Relaxed structures: amorphous SiO2/HfO2 with an oxide layer of 50% Ce and 50% La

Each slab has the added oxide between SiO2 below and HfO2 above. Learned potentials melted, quenched and relaxed it. DFT then relaxed only its middle, for up to 12 steps.

A slab (Ce4Hf24La4O110Si24), relaxed in r2SCAN:
166
Lattice="10.5 0 0 0 10.5 0 0 0 29" pbc="T T F"
O 8.124 0.929 5.022
O 9.106 3.44 5.222
O 7.974 6.078 5.166
O 7.489 8.835 5.239
O 5.513 0.102 5.335
O 0.269 1.223 5.294
Si 9.298 1.867 5.66
Si 7.098 10.354 5.684
O 2.879 0.58 5.834
O 4.642 2.486 5.927
Si 8.251 4.642 5.944
Si 7.268 7.373 5.919
O 5.643 7.14 5.959
O 6.774 4.021 6.144
O 1.047 9.253 6.099
Si 1.318 0.357 6.214
Si 4.408 0.924 6.218
O 4.247 4.987 6.181
O 2.831 7.26 6.278
Si 5.257 3.793 6.613
Si 4.265 6.544 6.601
Si 1.547 7.996 7.005
O 7.22 0.104 7.296
O 9.171 1.807 7.28
O 9.016 5.047 7.334
O 0.276 7.023 7.287
O 8.074 7.434 7.353
O 4.71 0.629 7.808
O 1.049 0.831 7.751
Si 9.333 6.546 7.908
O 5.75 8.758 8.112
O 5.366 3.629 8.226
O 4.401 6.579 8.223
Si 6.03 10.327 8.349
Si 10.263 1.562 8.432
O 2.059 8.61 8.412
O 2.837 3.448 8.786
O 0.251 2.961 9.114
Si 5.121 7.698 9.17
Si 4.29 3.788 9.361
O 9.586 0.587 9.513
O 9.388 6.588 9.505
O 6.266 0.153 9.887
Si 1.597 3.385 9.884
O 4.091 8.586 10.021
Si 2.499 8.679 9.959
O 6.051 6.935 10.207
O 1.527 4.8 10.634
O 2.088 10.072 10.628
O 4.559 4.122 10.821
O 1.956 7.426 10.814
O 9.811 8.803 10.829
O 2.069 2.197 10.857
Si 9.377 7.237 10.997
Si 9.479 10.397 10.972
Si 6.464 10.406 11.506
Si 1.741 0.829 11.617
Si 1.516 6.097 11.643
O 8.075 0.138 11.673
O 8.018 7.055 11.781
Si 6.409 7.255 11.797
O 0.144 0.568 11.884
O 10.441 6.42 11.918
O 6.163 8.866 11.986
O 5.565 0.814 12.438
O 5.745 6.35 12.902
O 2.435 0.576 13.022
O 8.629 3.205 12.981
O 2.241 5.921 13.044
La 4.105 3.924 13.2
O 1.842 3.185 13.475
Ce 1.321 9.044 13.498
O 3.141 8.393 13.814
O 9.702 8.791 13.86
O 6.183 3.588 14.148
Ce 10.317 4.025 14.119
Si 7.593 2.809 14.181
O 10.312 1.669 14.409
La 5.264 0.049 14.618
O 7.457 1.198 14.556
O 9.15 6.089 14.553
O 3.959 1.866 14.927
Hf 1.902 1.726 15.015
Si 9.627 7.55 15.003
O 4.206 5.292 15.124
La 6.639 5.916 15.27
Hf 3.174 6.923 15.271
O 1.17 10.271 15.299
O 8.38 3.565 15.432
O 0.786 7.539 15.382
Ce 9.394 0.254 15.518
O 4.737 8.059 15.713
O 1.007 3.433 15.797
O 8.347 8.22 15.8
O 2.385 1.681 17.136
La 4.484 3.087 17.143
O 6.432 1.717 17.272
O 9.864 1.695 17.323
O 6.385 4.574 17.332
O 2.787 7.035 17.256
O 6.41 7.085 17.503
O 6.317 9.62 17.51
O 9.822 9.65 17.496
O 2.634 4.377 17.638
O 9.828 7.165 17.639
O 2.862 9.512 17.603
Ce 8.073 3.105 17.692
O 9.882 4.42 17.676
Hf 1.085 8.283 17.838
Hf 4.64 8.359 17.822
Hf 1.016 3.154 17.881
Hf 8.062 8.27 17.938
Hf 2.773 0.492 19.002
Hf 6.26 0.526 19.015
O 4.465 1.568 18.984
Hf 9.819 0.492 19.103
Hf 2.867 5.669 19.116
Hf 6.291 5.694 19.096
Hf 9.838 5.771 19.148
O 4.535 6.91 19.206
O 1.043 1.642 19.326
O 8.073 1.574 19.309
O 1.183 6.907 19.278
O 8.05 6.872 19.398
O 4.61 4.417 19.515
O 8.009 4.395 19.549
O 1.015 9.574 19.467
O 4.62 9.608 19.52
O 8.096 9.587 19.508
O 1.053 4.384 19.604
O 2.814 0.264 21.202
O 6.315 0.264 21.204
O 9.815 0.257 21.206
O 2.815 5.515 21.207
O 6.314 5.516 21.209
O 9.818 5.506 21.209
O 2.816 2.989 21.403
O 6.319 2.99 21.397
O 9.817 2.981 21.4
O 2.816 8.237 21.404
O 6.314 8.238 21.403
O 9.815 8.23 21.391
Hf 1.065 4.102 21.692
Hf 4.567 4.106 21.688
Hf 8.069 4.104 21.691
Hf 1.064 9.351 21.684
Hf 4.565 9.354 21.69
Hf 8.066 9.353 21.685
Hf 2.814 1.516 22.788
Hf 6.316 1.52 22.787
Hf 9.815 1.513 22.791
Hf 2.815 6.766 22.793
Hf 6.315 6.769 22.794
Hf 9.816 6.768 22.789
O 1.064 0.221 23.156
O 4.562 0.226 23.159
O 8.064 0.223 23.157
O 1.063 2.663 23.22
O 4.568 2.666 23.212
O 8.066 2.665 23.217
O 1.068 5.473 23.163
O 4.564 5.475 23.162
O 8.066 5.475 23.162
O 1.06 7.915 23.215
O 4.566 7.917 23.221
O 8.069 7.918 23.213

A slab (Ce4Hf24La4O110Si24), relaxed in r2SCAN:
166
Lattice="10.5 0 0 0 10.5 0 0 0 30" pbc="T T F"
O 7.371 4.934 5.521
O 4.651 5.591 5.493
O 2.756 3.813 5.729
O 6.246 7.569 5.707
O 1.428 1.684 5.768
O 9.384 2.866 5.763
O 9.777 0.232 6.032
Si 6.162 5.963 6.01
O 4.251 1.66 6.195
Si 10.389 1.69 6.336
Si 8.045 3.649 6.349
Si 3.29 5.213 6.311
O 2.093 6.323 6.324
O 6.211 10.37 6.333
Si 2.782 2.344 6.417
O 6.855 2.518 6.372
O 8.3 8.687 6.481
O 0.492 8.458 6.671
Si 6.706 8.83 6.653
Si 5.757 1.38 6.808
Si 9.676 9.382 6.916
Si 1.117 7.121 7.362
O 6.214 5.723 7.615
O 8.59 4.231 7.789
O 3.717 4.89 7.842
O 10.267 6.33 7.848
O 10.495 1.789 7.968
O 2.528 2.356 8.036
O 6.161 8.542 8.15
O 5.701 1.542 8.421
O 9.468 9.701 8.487
Si 9.78 4.975 8.614
Si 5.046 5.304 8.647
O 2.06 7.514 8.633
O 0.676 4.146 8.653
Si 1.121 2.605 8.809
O 5.437 3.994 9.505
Si 5.33 8.216 9.521
O 4.925 6.636 9.584
Si 5.693 2.41 9.821
O 3.87 8.977 9.751
Si 2.328 8.409 9.905
O 1.18 9.581 9.967
Si 10.036 9.698 9.981
O 9.315 5.241 10.13
O 1.303 2.185 10.333
O 7.192 2.356 10.51
O 9.737 0.584 10.71
O 6.308 8.696 10.749
O 9.131 8.642 10.804
O 4.615 1.806 10.87
O 1.958 7.474 11.16
Si 0.206 1.657 11.409
O 7.696 6.704 11.528
Si 7.714 8.303 11.527
Si 8.788 5.541 11.633
Si 7.995 2.799 11.844
O 9.622 2.781 11.778
O 7.817 4.364 12.194
Ce 3.423 0.793 12.414
O 1.103 1.153 12.616
O 3.395 8.922 12.609
O 10.004 5.943 12.651
Si 2.041 7.983 12.704
O 7.554 1.896 13.106
O 7.591 8.798 13.06
O 0.824 8.77 13.373
O 5.12 6.226 13.456
O 2.065 6.553 13.543
O 5.377 0.401 13.553
O 1.052 4.071 13.778
Si 0.698 5.602 13.757
Ce 5.323 8.263 13.83
Si 6.243 1.703 14.035
O 5.337 3.046 14.094
O 2.996 1.229 14.325
La 9.512 8.764 14.751
La 0.875 2.124 14.904
Hf 5.186 4.913 14.957
O 3.905 8.856 15.133
O 0.178 6.162 15.22
O 9.595 0.549 15.301
O 6.706 1.352 15.567
O 5.517 6.813 15.883
O 3.491 4.878 15.97
O 8.162 7.083 16.108
La 4.159 0.632 16.299
O 6.671 4.42 16.281
La 2.447 7.439 16.284
O 9.534 3.141 16.434
Hf 8.41 1.449 16.602
Si 6.714 7.461 16.743
O 0.321 8.601 16.71
O 6.417 9.082 16.714
O 2.302 2.3 16.801
Ce 9.506 5.274 16.971
O 2.807 9.556 17.324
Hf 2.987 3.896 17.694
O 4.753 2.644 17.936
O 8.629 10.353 17.877
O 1.294 5.052 18.108
Hf 6.289 4.027 18.171
O 7.45 2.168 18.308
O 6.713 7.117 18.353
O 4.631 5.112 18.513
O 9.844 6.871 18.488
Hf 10.128 9.074 18.474
O 4.677 0.229 18.704
O 2.963 7.236 18.652
O 8.158 4.764 18.756
Ce 6.631 9.525 18.922
O 0.84 0.197 18.968
Hf 2.948 9.292 19.201
O 2.78 2.865 19.644
Hf 1.175 6.357 19.763
O 1.1 8.368 19.802
O 8.454 8.568 19.803
Hf 4.575 1.805 19.941
O 4.802 8.501 19.87
Hf 4.576 6.507 19.966
Hf 8.248 6.525 19.965
Hf 1.222 1.706 20.116
O 9.85 2.315 20.2
O 6.07 3.222 20.244
Hf 7.848 2.295 20.264
O 6.574 0.637 20.549
O 2.923 0.421 20.633
O 6.42 5.859 20.626
O 2.87 5.633 20.655
O 9.954 5.636 20.672
O 4.647 1.594 22.249
O 8.156 1.597 22.247
O 8.154 6.848 22.249
O 1.153 1.595 22.255
O 1.153 6.844 22.252
O 4.65 6.845 22.252
O 1.151 4.322 22.445
O 4.648 4.323 22.441
O 8.15 4.325 22.442
O 1.153 9.571 22.443
O 4.649 9.573 22.447
O 8.153 9.577 22.443
Hf 2.901 0.191 22.741
Hf 6.401 0.19 22.734
Hf 9.904 0.193 22.736
Hf 2.899 5.443 22.736
Hf 6.4 5.442 22.735
Hf 9.9 5.442 22.735
Hf 1.15 2.858 23.837
Hf 4.649 2.857 23.83
Hf 8.15 2.856 23.83
Hf 1.151 8.107 23.835
Hf 4.651 8.106 23.835
Hf 8.152 8.109 23.831
O 2.902 1.568 24.209
O 6.402 1.567 24.2
O 9.901 1.567 24.207
O 2.9 6.817 24.207
O 6.402 6.817 24.203
O 9.901 6.819 24.203
O 2.901 4.009 24.263
O 6.398 4.006 24.256
O 9.898 4.008 24.261
O 2.899 9.258 24.267
O 6.401 9.258 24.26
O 9.901 9.26 24.261

A slab (Ce4Hf24La4O110Si24), relaxed in r2SCAN:
166
Lattice="10.5 0 0 0 10.5 0 0 0 30" pbc="T T F"
O 0.847 8.879 5.31
O 0.932 1.259 5.525
O 0.265 6.257 5.637
O 2.784 7.264 5.652
Si 1.23 7.497 6.08
O 1.045 3.868 6.23
Si 0.783 10.255 6.161
O 8.918 4.305 6.299
O 5.348 8.243 6.262
O 4.71 5.647 6.39
Si 10.377 4.962 6.543
Si 4.135 7.156 6.509
Si 1.398 2.364 6.654
O 9.794 10.191 6.757
O 8.168 1.87 6.88
O 4.761 0.127 7.046
O 2.973 2.084 6.956
O 6.418 3.913 7.077
O 2.071 10.156 7.179
Si 7.937 3.423 7.254
Si 5.804 9.42 7.33
O 7.31 9.97 7.262
Si 8.584 0.428 7.504
Si 3.33 0.616 7.585
Si 5.347 4.935 7.705
O 1.03 7.616 7.709
O 0.608 2.029 8.035
O 10.328 5.417 8.106
O 3.703 7.353 8.068
O 4.253 4.157 8.615
O 5.888 6.121 8.727
O 8.192 3.64 8.827
O 5.713 8.797 8.834
Si 0.256 6.779 8.874
O 9.165 0.664 9.026
Si 4.938 7.411 9.124
O 9.353 7.617 9.113
O 3.46 0.611 9.193
O 1.906 3.774 9.511
Si 0.949 2.499 9.607
Si 8.675 2.304 9.723
Si 3.446 4.023 10.029
O 10.049 2.823 10.335
O 0.888 6.52 10.32
Ce 8.42 8.941 10.373
O 1.578 1.387 10.594
Si 3.204 1.185 10.684
O 4.569 7.613 10.652
O 7.6 1.842 10.791
O 3.922 2.644 10.764
O 3.487 5.232 11.048
O 10.011 8.328 11.701
Si 0.24 6.846 11.796
O 3.639 0.284 11.916
O 7.389 9.687 11.904
O 9.604 5.795 12.302
O 7.4 7.14 12.338
O 7.405 4.35 12.382
Ce 3.737 6.882 12.476
Hf 7.528 2.425 12.695
Si 8.078 5.727 12.922
O 1.413 6.954 12.869
Si 7.181 8.591 13.176
O 9.268 2.168 13.533
O 4.989 5.644 13.499
O 6.065 1.568 13.629
O 5.643 8.748 13.588
Ce 4.425 0.2 13.947
O 3.063 8.76 13.97
O 8.342 8.85 14.205
La 0.138 8.701 14.448
O 7.964 5.666 14.536
Si 10.342 1.906 14.726
O 1.054 3.02 14.743
O 0.441 0.426 14.779
O 3.209 1.548 15.399
Ce 5.655 5.366 15.475
Si 3.313 8.376 15.55
Si 2.31 2.837 15.814
O 3.706 6.814 15.763
O 9.443 2.165 16.113
O 3.229 4.163 16.096
O 4.362 9.53 16.058
O 1.871 8.621 16.234
O 9.625 7.695 16.411
O 6.322 3.734 16.554
La 9.084 5.449 16.771
O 0.863 5.722 16.786
O 6.412 6.653 17.01
O 9.186 10.117 17.053
O 1.518 2.451 17.209
Si 8.954 1.203 17.315
Hf 2.651 5.707 17.308
La 2.07 0.051 17.571
O 7.408 1.454 17.629
Si 9.595 8.646 17.687
La 5.942 9.985 18.032
Hf 6.328 3.09 18.493
O 0.479 8.805 18.523
O 7.538 4.881 18.647
O 3.891 6.847 18.592
O 9.804 1.513 18.684
O 8.522 8.081 18.749
O 3.783 9.799 18.784
O 5.027 1.591 18.863
O 9.983 4.559 18.856
O 2.252 4.469 19.011
O 4.987 4.542 19.041
Hf 6.019 6.321 18.968
Hf 0.811 3.053 19.079
O 5.976 8.271 19.605
O 1.997 1.545 19.672
O 7.44 10.348 20.08
O 7.584 2.865 20.195
Hf 3.808 8.275 20.308
Hf 3.755 1.103 20.436
Hf 8.71 4.796 20.384
Hf 8.749 1.228 20.529
Hf 3.55 4.928 20.488
O 2.209 6.833 20.534
Hf 0.753 8.196 20.484
O 7.373 6.384 20.612
Hf 7.882 8.368 20.638
O 2.178 9.502 20.662
O 10.122 2.978 20.936
O 4.26 3.025 21.027
O 4.767 6.438 21.008
O 9.903 6.626 20.981
O 9.786 9.772 20.989
O 4.779 9.992 21.104
O 3.451 1.236 22.627
O 8.698 1.234 22.623
O 3.446 4.728 22.629
O 8.695 4.728 22.63
O 3.449 8.227 22.63
O 8.698 8.225 22.628
O 0.724 1.23 22.823
O 5.975 1.229 22.819
O 0.721 4.729 22.832
O 5.972 4.728 22.826
O 0.723 8.227 22.826
O 5.973 8.228 22.823
Hf 4.858 2.978 23.111
Hf 10.108 2.979 23.116
Hf 4.858 6.476 23.113
Hf 10.109 6.478 23.119
Hf 4.861 9.979 23.112
Hf 10.112 9.979 23.11
Hf 2.196 1.229 24.211
Hf 7.446 1.229 24.207
Hf 2.195 4.727 24.215
Hf 7.444 4.727 24.214
Hf 2.194 8.227 24.214
Hf 7.444 8.227 24.211
O 1.046 2.977 24.643
O 3.487 2.978 24.585
O 6.296 2.977 24.637
O 8.737 2.978 24.587
O 1.046 6.481 24.646
O 3.486 6.478 24.584
O 6.295 6.479 24.639
O 8.736 6.479 24.589
O 1.048 9.98 24.637
O 3.489 9.981 24.582
O 6.298 9.981 24.637
O 8.737 9.981 24.577
